Relaxed point defects in Si3C3H4 (C2221)

Each is one defect in a periodic cell, named by the atoms that it adds and removes. Nearby atoms may have rearranged, and its site needn't be the most stable one. Unless it was free, the lattice is the bulk crystal's, which may come from another functional.

One Si vacancy (C36H48Si35), relaxed in r2SCAN:
119
Lattice="0 0 8.8178 9.5634 -7.2345 0 19.1268 0 0" pbc="T T T"
Si 10.656 -5.058 0.01
Si 18.053 -4.353 0.008
Si 15.881 -2.158 0.013
Si 18.043 0 0.002
H 4.79 -1.897 0.349
H 19.768 -6.07 0.495
H 21.918 -3.883 0.53
H 22.355 -6.381 0.832
H 24.564 -4.203 0.819
H 7.603 -2.024 0.833
C 4.319 -1.175 1.023
C 11.762 -6.149 1.098
C 26.516 -6.145 1.109
C 19.124 -5.428 1.102
C 9.567 -3.959 1.104
C 16.987 -3.235 1.068
C 21.268 -3.243 1.141
C 14.794 -1.056 1.07
C 19.135 -1.087 1.103
H 13.691 -4.185 1.371
H 11.521 -2.012 1.374
H 5.135 -0.653 1.521
H 18.485 -6.079 1.706
H 16.337 -3.871 1.684
H 14.164 -1.711 1.685
Si 8.484 -5.057 2.2
Si 12.823 -5.062 2.215
Si 20.201 -4.359 2.196
Si 10.638 -2.876 2.213
Si 3.259 -2.173 2.194
Si 18.048 -2.177 2.209
Si 1.104 0 2.204
Si 15.862 0 2.204
H 23.727 -5.523 2.724
H 6.774 -3.363 2.725
H 8.922 -1.155 2.703
H 14.699 -6.581 2.888
H 21.085 -5.223 3.035
H 4.128 -3.049 3.038
C 24.357 -6.179 3.338
C 9.572 -6.147 3.306
C 7.423 -3.999 3.341
C 11.705 -3.991 3.267
C 19.13 -3.276 3.305
C 9.56 -1.806 3.307
C 2.199 -1.085 3.311
C 16.952 -1.089 3.3
C 13.882 -6.06 3.386
H 17.166 -5.21 3.576
H 15 -3.031 3.589
H 12.791 -0.853 3.577
H 12.355 -3.351 3.879
H 10.204 -1.164 3.914
H 14.353 -5.337 4.06
Si 12.84 -7.225 4.421
Si 10.654 -5.052 4.414
Si 25.444 -5.076 4.395
Si 18.052 -4.351 4.416
Si 8.489 -2.882 4.401
Si 15.881 -2.157 4.422
Si 20.219 -2.176 4.399
Si 13.686 0 4.41
Si 18.043 0 4.407
H 19.766 -6.071 4.903
H 21.918 -3.882 4.927
H 4.972 -1.707 4.917
H 22.355 -6.382 5.244
H 24.565 -4.197 5.226
H 7.596 -2.018 5.232
C 11.742 -6.14 5.515
C 26.517 -6.144 5.516
C 19.127 -5.424 5.509
C 9.566 -3.954 5.512
C 16.986 -3.235 5.476
C 21.271 -3.238 5.537
C 4.346 -1.058 5.542
C 14.795 -1.055 5.48
C 19.131 -1.087 5.508
H 15.913 -6.385 5.778
H 13.686 -4.172 5.819
H 11.531 -2.018 5.79
H 18.484 -6.067 6.116
H 16.337 -3.876 6.087
H 14.167 -1.711 6.095
Si 8.483 -5.055 6.61
Si 12.815 -5.07 6.638
Si 20.206 -4.354 6.6
Si 10.643 -2.88 6.626
Si 3.252 -2.165 6.589
Si 18.047 -2.179 6.617
Si 1.09 0 6.613
Si 5.455 0 6.613
Si 15.865 0 6.613
H 23.73 -5.523 7.131
H 6.773 -3.359 7.14
H 8.92 -1.167 7.111
H 21.094 -5.216 7.437
H 4.122 -3.062 7.407
H 6.35 -0.849 7.449
C 13.91 -6.177 7.684
C 24.359 -6.179 7.746
C 9.568 -6.147 7.719
C 11.707 -3.996 7.69
C 19.13 -3.28 7.714
C 9.563 -1.811 7.717
C 2.179 -1.095 7.712
C 16.954 -1.091 7.71
C 7.422 -4 7.75
H 17.16 -5.216 7.995
H 15.002 -3.037 8
H 12.792 -0.853 7.983
H 14.535 -5.528 8.31
H 12.354 -3.353 8.3
H 10.203 -1.163 8.324
Si 25.444 -5.077 8.805
Si 8.488 -2.883 8.811
Si 20.217 -2.182 8.813
Si 3.276 -0.009 8.806
Si 13.686 0 8.817
